Relaxed structures: Im-3m Mo(110) on I4mm BaSrTi2O6(100) [perovskite (110)]

6 cells of Mo(110) on 1 of BaSrTi2O6(100), with [1-1-1] along [010]; the film is strained by +2.8% and +2.3% in the plane and −1.9% along its normal. The learned potential PET-MAD placed the film on the substrate, for up to three pairs of terminations. DFT then relaxed up to 6 Å on each side of the interface, with the rest of the substrate held and the rest of the film rigid, and the same atoms of each slab alone.

The interface (Ba7Mo36O42Sr7Ti14), relaxed in r2SCAN+rVV10:
106
Lattice="5.5771 0 0 0 7.928 0 0 0 44.8" pbc="T T F"
O 1.207 2.054 6.74
O 4.337 5.779 6.739
Ba 5.574 7.88 7.662
O 2.77 7.865 7.784
Ti 2.512 1.963 7.9
O 2.804 3.895 7.899
Sr 5.548 3.917 7.911
Ti 3.041 5.895 7.907
O 4.341 1.905 9.114
O 1.213 5.858 9.094
O 1.497 1.866 9.389
O 4.062 5.955 9.395
Ti 5.515 1.982 10.624
O 5.566 3.871 10.621
Ti 0.052 5.98 10.621
O 0.016 7.843 10.632
Ba 2.774 3.931 10.665
Sr 2.796 7.917 10.656
O 1.398 1.908 12.027
O 4.179 1.908 12.027
O 1.391 5.872 12.034
O 4.186 5.872 12.034
Ti 2.788 1.984 13.425
O 2.788 3.88 13.425
Sr 0 3.954 13.425
Ti 2.788 5.948 13.425
O 2.788 7.844 13.425
Ba 0 7.895 13.425
O 1.398 1.908 14.823
O 4.179 1.908 14.823
O 1.391 5.872 14.816
O 4.186 5.872 14.816
Ti 0 1.984 16.213
O 0 3.88 16.213
Ba 2.788 3.931 16.213
Ti 0 5.948 16.213
O 0 7.844 16.213
Sr 2.788 7.918 16.213
O 1.398 1.908 17.604
O 4.179 1.908 17.604
O 1.391 5.872 17.611
O 4.186 5.872 17.611
Ti 2.788 1.984 19.002
O 2.788 3.88 19.002
Sr 0 3.954 19.002
Ti 2.788 5.948 19.002
O 2.788 7.844 19.002
Ba 0 7.895 19.002
O 4.19 1.909 20.421
O 1.368 5.9 20.421
O 1.419 1.884 20.461
O 4.144 5.902 20.465
Ti 0.003 5.894 21.743
Sr 2.786 7.918 21.74
Ti 5.566 1.939 21.761
O 0.003 3.901 21.755
Ba 2.782 3.909 21.772
O 5.542 7.86 21.861
O 4.166 2.015 23.226
O 1.38 5.827 23.218
O 1.371 1.983 23.326
O 4.202 5.748 23.36
Sr 0.016 3.898 24.376
O 2.808 7.845 24.437
Ti 2.734 5.962 24.511
Ba 5.567 7.893 24.516
Ti 2.818 1.976 24.58
O 2.614 3.863 24.946
O 4.531 2.093 25.971
O 1.309 5.881 26.02
Mo 1.765 3.917 27.164
Mo 3.353 1.215 27.418
Mo 0.705 1.547 27.357
Mo 4.391 3.859 27.422
Mo 5.323 6.345 27.413
Mo 2.658 6.647 27.423
Mo 2.542 2.606 29.501
Mo 5.339 2.637 29.487
Mo 0.677 5.235 29.496
Mo 3.411 5.254 29.499
Mo 1.562 7.905 29.506
Mo 4.445 7.893 29.508
Mo 0.689 1.289 31.688
Mo 3.473 1.3 31.667
Mo 1.589 3.933 31.692
Mo 4.39 3.931 31.69
Mo 2.526 6.581 31.668
Mo 5.301 6.577 31.677
Mo 2.527 2.619 33.859
Mo 5.315 2.619 33.859
Mo 0.668 5.262 33.859
Mo 3.456 5.262 33.859
Mo 1.597 7.904 33.859
Mo 4.386 7.904 33.859
Mo 0.672 1.297 36.057
Mo 3.46 1.297 36.057
Mo 1.601 3.939 36.057
Mo 4.39 3.939 36.057
Mo 2.531 6.582 36.057
Mo 5.319 6.582 36.057
Mo 2.529 2.618 38.11
Mo 5.318 2.618 38.11
Mo 0.67 5.26 38.11
Mo 3.459 5.26 38.11
Mo 1.6 7.903 38.11
Mo 4.388 7.903 38.11

The strained slab of Im-3m Mo(110) alone (Mo36), relaxed in r2SCAN+rVV10:
36
Lattice="5.5771 0 0 0 7.928 0 0 0 24" pbc="T T F"
Mo 0.632 1.29 6.654
Mo 3.421 1.29 6.654
Mo 1.562 3.933 6.654
Mo 4.35 3.933 6.654
Mo 2.491 6.575 6.654
Mo 5.28 6.575 6.654
Mo 2.49 2.612 8.697
Mo 5.279 2.612 8.697
Mo 0.631 5.254 8.697
Mo 3.42 5.254 8.697
Mo 1.561 7.897 8.697
Mo 4.349 7.897 8.697
Mo 0.631 1.291 10.9
Mo 3.42 1.291 10.9
Mo 1.561 3.934 10.9
Mo 4.349 3.934 10.9
Mo 2.49 6.576 10.9
Mo 5.279 6.576 10.9
Mo 2.489 2.613 13.078
Mo 5.277 2.613 13.078
Mo 0.63 5.256 13.078
Mo 3.418 5.256 13.078
Mo 1.559 7.898 13.078
Mo 4.348 7.898 13.078
Mo 0.634 1.291 15.276
Mo 3.422 1.291 15.276
Mo 1.563 3.933 15.276
Mo 4.352 3.933 15.276
Mo 2.493 6.576 15.276
Mo 5.281 6.576 15.276
Mo 2.492 2.612 17.329
Mo 5.28 2.612 17.329
Mo 0.633 5.254 17.329
Mo 3.421 5.254 17.329
Mo 1.562 7.897 17.329
Mo 4.351 7.897 17.329
